Relaxed surfaces of BaPdPt2 (R-3m)

Miller indices refer to the conventional cell with roughly a = 5.5 Å, c = 27.1 Å. A slab's termination, or an adsorbate's site, needn't be the most stable one. Unless it was free, the lattice is the bulk crystal's, which may come from another functional.

A (0001) slab (12 Ba, 12 Pd and 24 Pt atoms), relaxed in PBEsol:
48
Lattice="5.4934 0 0 0 9.5148 0 0 0 33.8065" pbc="T T F"
Pd 0 9.498 8.087
Ba 2.747 1.645 8.456
Ba 0 6.294 8.515
Pt 0 1.624 10.184
Pt 1.377 3.984 10.22
Pt 4.117 3.984 10.22
Pt 2.747 6.325 10.23
Pt 1.392 8.693 10.203
Pt 4.102 8.693 10.203
Pd 0 0.01 12.413
Ba 2.747 1.596 12.378
Pd 0 3.132 12.385
Pd 2.747 4.752 12.438
Ba 0 6.338 12.404
Pd 2.747 7.974 12.382
Pt 0 1.579 14.607
Pt 1.376 3.969 14.609
Pt 4.117 3.969 14.609
Pt 2.747 6.341 14.604
Pt 1.366 8.725 14.599
Pt 4.127 8.725 14.599
Ba 2.747 1.585 16.194
Ba 0 6.344 16.204
Pd 0 3.165 16.907
Pd 2.747 7.936 16.9
Ba 0 0.001 17.612
Ba 2.747 4.756 17.602
Pt 2.747 0.007 19.199
Pt 1.38 2.376 19.208
Pt 4.113 2.376 19.208
Pt 0 4.76 19.202
Pt 1.371 7.132 19.197
Pt 4.123 7.132 19.197
Pd 2.747 1.576 21.394
Pd 0 3.127 21.425
Ba 2.747 4.763 21.403
Pd 0 6.349 21.368
Pd 2.747 7.969 21.422
Ba 0 9.505 21.429
Pt 1.355 2.407 23.604
Pt 4.138 2.407 23.604
Pt 0 4.775 23.577
Pt 1.37 7.117 23.587
Pt 4.123 7.117 23.587
Pt 2.747 9.476 23.622
Ba 2.747 4.806 25.292
Ba 0 9.456 25.35
Pd 2.747 1.602 25.72

A (0001) slab (6 Ba, 6 Pd and 12 Pt atoms), relaxed in PBEsol with the first 12 atoms held:
24
Lattice="5.4934 0 0 -2.7467 4.7574 0 0 0 33.1085" pbc="T T F"
Pd 0 0 12.437
Ba 2.747 1.586 12.402
Pd 0 3.172 12.366
Pt 0 1.583 14.611
Pt -1.376 3.966 14.611
Pt 1.376 3.966 14.611
Ba 2.747 1.586 16.205
Pd 0 3.172 16.903
Ba 0 0 17.601
Pt 2.747 0.003 19.195
Pt 1.376 2.377 19.195
Pt 4.118 2.377 19.195
Pd 0 0 8.091
Ba 2.747 1.586 8.386
Pt 0 1.605 10.213
Pt -1.357 3.955 10.213
Pt 1.357 3.955 10.213
Ba 0 0 21.384
Pd 2.747 1.586 21.385
Pd 0 3.172 21.423
Pt 2.747 0.004 23.613
Pt 1.377 2.377 23.613
Pt 4.116 2.377 23.613
Ba 0 0 25.216

A (10-11) slab (18 Ba, 18 Pd and 36 Pt atoms), relaxed in PBEsol:
72
Lattice="9.5456 0 0 3.1614 10.5221 0 0 0 29.8559" pbc="T T F"
Ba 3.272 10.485 8.154
Ba 5.707 1.164 8.352
Pt 8.265 3.115 8.436
Ba 7.573 6.324 8.367
Pt 9.919 8.633 8.436
Pd 1.145 2.629 9.523
Pd 2.681 7.706 9.537
Pt 2.858 0.604 9.922
Pt 3.691 3.174 9.942
Pt 4.517 5.843 9.925
Pt 5.241 8.43 9.906
Pd 6.326 3.829 10.188
Pd 7.884 9.113 10.173
Pt 8.998 4.476 10.641
Pt 9.777 7.099 10.64
Pt 8.235 1.802 10.699
Pt 10.605 9.746 10.698
Pd 2.038 5.139 10.781
Pd 3.67 10.346 11.1
Ba 5.181 1.31 11.928
Ba 6.764 6.576 11.923
Pt 4.461 4.409 12.227
Pt 6.067 9.639 12.224
Ba 1.594 2.43 12.587
Ba 3.157 7.608 12.587
Pt 9.877 5.638 12.931
Pt 8.251 0.388 12.997
Ba 7.529 3.486 13.253
Ba 9.113 8.723 13.258
Pd 4.246 10.196 14.129
Pd 2.671 4.93 14.158
Pt 3.655 0.334 14.543
Pt 4.451 2.965 14.538
Pt 5.24 5.601 14.555
Pt 6.027 8.226 14.558
Pd 6.353 0.959 14.928
Pd 7.934 6.22 14.928
Pt 9.052 1.584 15.313
Pt 9.842 4.214 15.298
Pt 10.629 6.839 15.301
Pt 11.418 9.475 15.317
Pd 2.076 2.244 15.727
Pd 3.652 7.51 15.698
Ba 6.755 3.718 16.598
Ba 8.34 8.954 16.603
Pt 4.456 1.53 16.859
Pt 5.992 6.802 16.924
Ba 3.166 4.832 17.269
Ba 4.728 10.01 17.269
Pt 9.801 2.802 17.632
Pt 11.407 8.031 17.629
Ba 7.526 0.608 17.928
Ba 9.104 5.865 17.933
Pd 2.653 2.094 18.756
Pd 4.285 7.301 19.075
Pt 4.472 0.117 19.157
Pt 5.264 2.695 19.157
Pt 6.091 5.341 19.216
Pt 6.871 7.964 19.215
Pd 7.984 3.327 19.683
Pd 9.542 8.612 19.667
Pt 9.849 1.314 19.934
Pt 11.352 6.598 19.931
Pt 12.177 9.266 19.914
Pt 10.628 4.01 19.95
Pd 3.642 4.734 20.318
Pd 5.178 9.812 20.333
Pt 5.949 3.808 21.42
Pt 7.604 9.325 21.42
Ba 7 0.754 21.504
Ba 8.296 6.117 21.489
Ba 3.05 1.955 21.701

A (10-14) slab (9 Ba, 9 Pd and 18 Pt atoms), relaxed in PBEsol:
36
Lattice="5.4934 0 0 0 11.0134 0 0 0 26.975" pbc="T T F"
Ba 0 7.872 7.83
Pt 0 4.611 8.443
Pd 0 1.893 8.493
Pt 1.385 10.596 9.022
Pt 4.108 10.596 9.022
Ba 2.747 2.899 9.361
Pd 2.747 8.303 9.582
Pt 1.387 6.012 10.242
Pt 4.107 6.012 10.242
Pt 0 0.995 10.936
Pd 0 3.76 10.933
Ba 0 8.658 11.287
Ba 2.747 10.708 11.795
Pd 2.747 4.556 12.126
Pt 2.747 7.3 12.244
Pt 1.384 2.366 12.822
Pt 4.109 2.366 12.822
Pd 0 0.027 13.487
Ba 0 5.533 13.487
Pt 1.384 8.701 14.152
Pt 4.109 8.701 14.152
Pt 2.747 3.767 14.731
Pd 2.747 6.51 14.849
Ba 2.747 0.359 15.18
Ba 0 2.409 15.688
Pd 0 7.307 16.042
Pt 0 10.072 16.039
Pt 1.387 5.054 16.733
Pt 4.107 5.054 16.733
Pd 2.747 2.763 17.393
Ba 2.747 8.167 17.614
Pt 1.385 0.471 17.953
Pt 4.108 0.471 17.953
Pt 0 6.455 18.532
Pd 0 9.174 18.482
Ba 0 3.195 19.145

A (01-15) slab (18 Ba, 18 Pd and 36 Pt atoms), relaxed in PBEsol:
72
Lattice="10.9868 0 0 2.7467 11.997 0 0 0 26.5107" pbc="T T F"
Ba 2.762 11.71 8.08
Ba 5.493 0.5 8.387
Pt 6.813 8.713 8.433
Pt 9.644 8.783 8.425
Pt 4.175 8.734 8.478
Pt 12.323 8.801 8.473
Ba 10.984 6.052 8.606
Ba 5.488 5.763 8.799
Pd 10.941 10.944 9.236
Pd 5.54 10.895 9.257
Pt 2.738 1.691 9.512
Pt 8.245 1.71 9.522
Pd 2.747 4.369 9.748
Pd 8.235 4.384 9.738
Pt 2.741 7.146 10.036
Pt 8.243 7.167 10.024
Pd 8.214 9.933 10.3
Ba 10.987 2.843 10.36
Pd 2.771 9.831 10.462
Pt 1.381 0.057 11.23
Pt 4.125 0.098 11.227
Pt 6.863 0.094 11.226
Pt 9.609 0.053 11.226
Ba 5.511 8.822 11.538
Ba 10.97 8.841 11.529
Pt 1.351 5.635 11.736
Pt 9.646 5.634 11.717
Pt 4.14 5.67 11.773
Pt 6.833 5.667 11.755
Ba 2.913 2.858 12.387
Ba 8.073 2.865 12.386
Pd 2.746 7.847 12.707
Pd 8.242 7.807 12.676
Pt 8.242 10.461 12.958
Pt 2.748 10.532 13.062
Pd 5.493 1.282 13.255
Pd 10.987 1.282 13.255
Pt 10.985 4.029 13.449
Pt 5.492 4.1 13.553
Pd 10.987 6.715 13.804
Pd 5.492 6.754 13.835
Ba 5.661 11.697 14.125
Ba 10.821 11.704 14.124
Pt 9.594 8.892 14.738
Pt 4.087 8.927 14.794
Pt 6.901 8.895 14.756
Pt 12.382 8.927 14.775
Ba 2.763 5.72 14.982
Ba 8.222 5.739 14.973
Pt 1.377 2.511 15.285
Pt 4.124 2.47 15.285
Pt 6.862 2.466 15.284
Pt 9.606 2.507 15.281
Pd 10.962 4.73 16.049
Pd 5.519 4.629 16.211
Ba 2.746 11.718 16.151
Pt 5.491 7.394 16.487
Pt 10.993 7.415 16.475
Pd 5.499 10.177 16.772
Pd 10.986 10.192 16.762
Pt 2.742 0.854 16.989
Pt 8.249 0.874 16.999
Pd 2.792 3.617 17.275
Pd 8.194 3.666 17.253
Ba 8.245 8.799 17.712
Ba 2.75 8.509 17.905
Pt 1.411 5.76 18.038
Pt 9.558 5.827 18.033
Ba 5.493 2.064 18.123
Pt 4.089 5.778 18.086
Pt 6.92 5.849 18.078
Ba 10.972 2.851 18.431
